Relaxed crystal structures

Ag5Zn4Al (P4/mmm), relaxed in r2SCAN:
{"group": "P4/mmm", "cell": {"a": 3.176, "c": 15.458}, "sites": [["Ag", "1a", 0, 0, 0], ["Ag", "2g", 0, 0, 0.1986], ["Ag", "2g", 0, 0, 0.3981], ["Zn", "2h", 0.5, 0.5, 0.0989], ["Zn", "2h", 0.5, 0.5, 0.2963], ["Al", "1d", 0.5, 0.5, 0.5]]}

Ti4Os5Al (P4/mmm), relaxed in r2SCAN:
{"group": "P4/mmm", "cell": {"a": 3.072, "c": 15.262}, "sites": [["Ti", "2g", 0, 0, 0.1018], ["Ti", "2g", 0, 0, 0.3055], ["Os", "1c", 0.5, 0.5, 0], ["Os", "2h", 0.5, 0.5, 0.2009], ["Os", "2h", 0.5, 0.5, 0.4017], ["Al", "1b", 0, 0, 0.5]]}

Pt4Cu5Al (P-1), relaxed in r2SCAN:
{"group": "P-1", "cell": {"a": 4.427, "b": 5.271, "c": 6.134, "alpha": 76.04, "beta": 74.06, "gamma": 78.96}, "sites": [["Pt", "2i", 0.1849, 0.7947, 0.6114], ["Pt", "2i", 0.386, 0.6032, 0.1983], ["Cu", "1a", 0, 0, 0], ["Cu", "2i", 0.2117, 0.2881, 0.601], ["Cu", "2i", 0.4108, 0.0909, 0.1976], ["Al", "1c", 0, 0.5, 0]]}
